Relaxed surfaces of AgAlSnS4 (I-4)

Miller indices refer to the conventional cell with roughly a = 5.7 Å, c = 10.3 Å. A slab's termination, or an adsorbate's site, needn't be the most stable one. Unless it was free, the lattice is the bulk crystal's, which may come from another functional.

A (112) slab (4 Ag, 4 Al, 16 S and 4 Sn atoms), relaxed in r2SCAN with the first 10 atoms held:
28
Lattice="6.5516 0 0 0 8.0663 0 0 0 27.0341" pbc="T T F"
Ag 1.586 0 11.217
Sn 4.862 2.017 11.217
Al 1.586 4.033 11.217
S 1.493 3.999 13.477
S 4.595 1.839 13.611
S 4.637 6.228 13.557
S 1.274 0.034 13.758
Al 5.655 0 14.395
Ag 5.655 4.033 14.395
Sn 2.379 6.05 14.395
S 5.788 7.482 6.861
S 2.415 0.852 7.468
S 2.888 5.593 7.496
Sn 1.047 6.926 8.248
Al 4.018 7.521 8.167
Ag 2.709 3.139 8.281
S 0.568 2.208 10.354
S 0.47 5.906 10.426
S 4.125 7.893 10.45
S 3.736 4.012 10.512
S 2.22 2.173 15.899
S 5.721 0.082 16.729
S 2.185 5.805 16.796
Ag 3.211 0.091 16.899
S 5.233 4.046 17.066
Sn 0.267 2.215 17.341
Al 3.002 3.687 17.364
S 1.751 2.956 19.138

A (100) slab (4 Ag, 4 Al, 16 S and 4 Sn atoms), relaxed in r2SCAN:
28
Lattice="5.7038 0 0 0 10.3261 0 0 0 26.1074" pbc="T T F"
S 4.174 1.119 7.045
S 1.466 3.974 7.515
Sn 3.034 2.439 8.54
Ag 5.551 0.448 8.931
Al 0.413 4.713 9.255
S 1.302 6.599 10.008
S 4.344 3.84 10.153
S 1.649 1.38 10.298
S 4.16 9.019 10.289
Al 2.857 0.001 11.591
Ag 2.778 5.229 11.601
Sn 5.669 7.772 11.678
S 4.194 1.287 12.906
S 1.588 9.03 12.956
S 1.264 3.866 13.152
S 4.362 6.45 13.201
Sn 2.886 2.609 14.429
Ag 0.074 0.066 14.507
Al 5.699 5.164 14.517
S 4.396 3.856 15.819
S 1.203 6.543 15.81
S 4.212 9.003 15.954
S 1.549 1.436 16.099
Al 2.439 9.877 16.852
Ag 3.004 5.611 17.177
Sn 5.522 7.602 17.568
S 1.386 9.137 18.592
S 4.382 6.282 19.063

A (112) slab (8 Ag, 8 Al, 32 S and 8 Sn atoms), relaxed in r2SCAN with the first 14 atoms held:
56
Lattice="8.0663 0 0 0 13.1032 0 0 0 27.1674" pbc="T T F"
S 3.999 5.059 13.477
S 3.999 11.61 13.477
S 6.228 1.915 13.557
S 1.839 1.957 13.611
S 1.839 8.508 13.611
S 6.228 8.466 13.557
S 0.034 5.278 13.758
S 0.034 11.829 13.758
Al 0 0.897 14.395
Ag 4.033 0.897 14.395
Sn 6.05 4.173 14.395
Al 0 7.448 14.395
Ag 4.033 7.448 14.395
Sn 6.05 10.724 14.395
S 6.446 3.123 6.905
S 6.446 9.675 6.905
Sn 5.797 5.674 7.542
S 0.147 6.433 7.471
Sn 5.797 12.226 7.542
S 0.147 12.984 7.471
Al 7.75 1.86 8.151
Al 7.75 8.412 8.151
Ag 4.994 2.421 8.647
Ag 4.994 8.972 8.647
S 0.177 2.721 10.131
S 0.177 9.272 10.131
S 5.827 5.877 10.155
S 5.827 12.429 10.155
S 2.194 5.916 10.387
S 2.194 12.468 10.387
S 4.08 2.735 10.797
S 4.08 9.287 10.797
Sn 1.993 1.594 11.234
Al 4.094 4.99 11.212
Ag 7.94 5.143 11.212
Sn 1.993 8.146 11.234
Al 4.094 11.542 11.212
Ag 7.94 11.695 11.212
S 0.044 1.038 16.66
S 0.044 7.59 16.66
S 4.242 1.38 16.79
S 5.908 4.544 16.825
S 4.242 7.932 16.79
S 5.908 11.096 16.825
S 2.262 4.673 16.947
S 2.262 11.225 16.947
Ag 0.113 3.495 17.122
Ag 0.113 10.047 17.122
Al 4.058 3.465 17.632
Al 4.058 10.016 17.632
Sn 2.21 0.463 17.654
Sn 2.21 7.015 17.654
S 2.045 1.923 19.664
S 2.045 8.474 19.664
S 3.867 2.875 19.815
S 3.867 9.427 19.815

A (121) slab (5 Ag, 5 Al, 20 S and 5 Sn atoms), relaxed in r2SCAN with the first 12 atoms held:
35
Lattice="6.5516 0 0 0.8968 10.353 0 0 0 26.3256" pbc="T T F"
S 2.171 2.172 11.48
Al 6.552 1.571 11.696
S 1.465 6.126 12.153
Sn 5.759 5.284 12.316
S 7.355 9.829 12.546
Ag 4.966 8.997 12.935
S 5.492 3.01 13.084
S 4.654 6.67 13.956
Al 2.483 6.07 14.173
S 3.051 0.271 14.629
Sn 1.69 9.783 14.792
S 2.39 3.974 15.022
S 3.796 7.219 7.278
S 2.532 0.822 7.508
S 1.14 4.148 7.989
Sn 1.756 6.335 8.064
Ag 0.382 0.073 8.329
S 6.949 8.137 8.87
Al 4.834 7.447 9.243
Sn 3.203 0.765 9.717
S 5.502 1.599 9.732
Ag 2.326 4.374 10.164
S 4.753 5.351 10.151
S 3.854 8.874 10.687
Ag 6.499 3.26 15.397
S 1.579 7.493 15.695
S 6.308 0.866 16.418
Al 4.144 0.273 16.655
Sn 3.16 4.04 17.276
S 5.534 4.674 17.327
Al 6.577 6.683 17.273
S 5.428 8.569 17.847
S 3.218 1.771 18.129
Ag 3.443 7.351 18.224
S 1.769 5.692 18.6

A (110) slab (8 Ag, 8 Al, 32 S and 8 Sn atoms), relaxed in r2SCAN:
56
Lattice="8.0663 0 0 0 10.3261 0 0 0 30.5327" pbc="T T F"
S 3.622 8.894 7.515
S 6.385 3.073 7.934
Sn 1.3 8.268 8.061
S 1.367 5.723 8.233
Al 4.057 0.156 9.036
S 2.176 1.474 9.097
Al 7.539 4.712 9.133
S 5.974 6.412 9.17
Ag 0.003 0.07 9.337
S 5.998 1.467 9.271
Ag 3.575 5.477 9.316
S 4.111 9.288 11.006
Sn 1.973 2.64 11.208
S 7.955 3.837 11.173
Sn 5.977 7.776 11.161
S 3.992 3.956 11.351
S 0.04 8.93 11.433
Al 8.064 0.011 13.232
S 1.837 1.321 13.233
S 6.23 1.336 13.209
Al 4.007 5.211 13.232
S 2.177 6.542 13.221
Ag 4.034 0.024 13.33
Ag 8.017 5.289 13.28
S 5.813 6.57 13.252
S 4.004 3.861 15.048
S 8.028 9.065 15.101
Sn 6.07 2.617 15.245
Sn 1.996 7.781 15.287
S 0.038 3.902 15.432
S 4.062 9.024 15.485
Ag 4.032 5.187 17.203
Al 4.059 0.047 17.301
Ag 0.05 0.126 17.252
S 2.254 1.407 17.281
S 5.89 1.379 17.312
Al 0.002 5.174 17.301
S 1.836 6.5 17.323
S 6.229 6.485 17.3
S 8.026 3.767 19.1
S 4.074 9.119 19.181
Sn 6.094 7.803 19.324
Sn 2.089 2.613 19.372
S 0.111 9 19.359
S 3.955 4.125 19.527
Ag 4.491 0.314 21.217
Ag 8.064 5.233 21.196
S 2.069 6.63 21.262
S 2.093 1.249 21.363
S 5.89 6.637 21.435
Al 0.528 9.875 21.4
Al 4.009 5.32 21.497
S 6.699 0.56 22.3
Sn 6.766 3.105 22.471
S 1.682 8.236 22.598
S 4.444 3.731 23.017
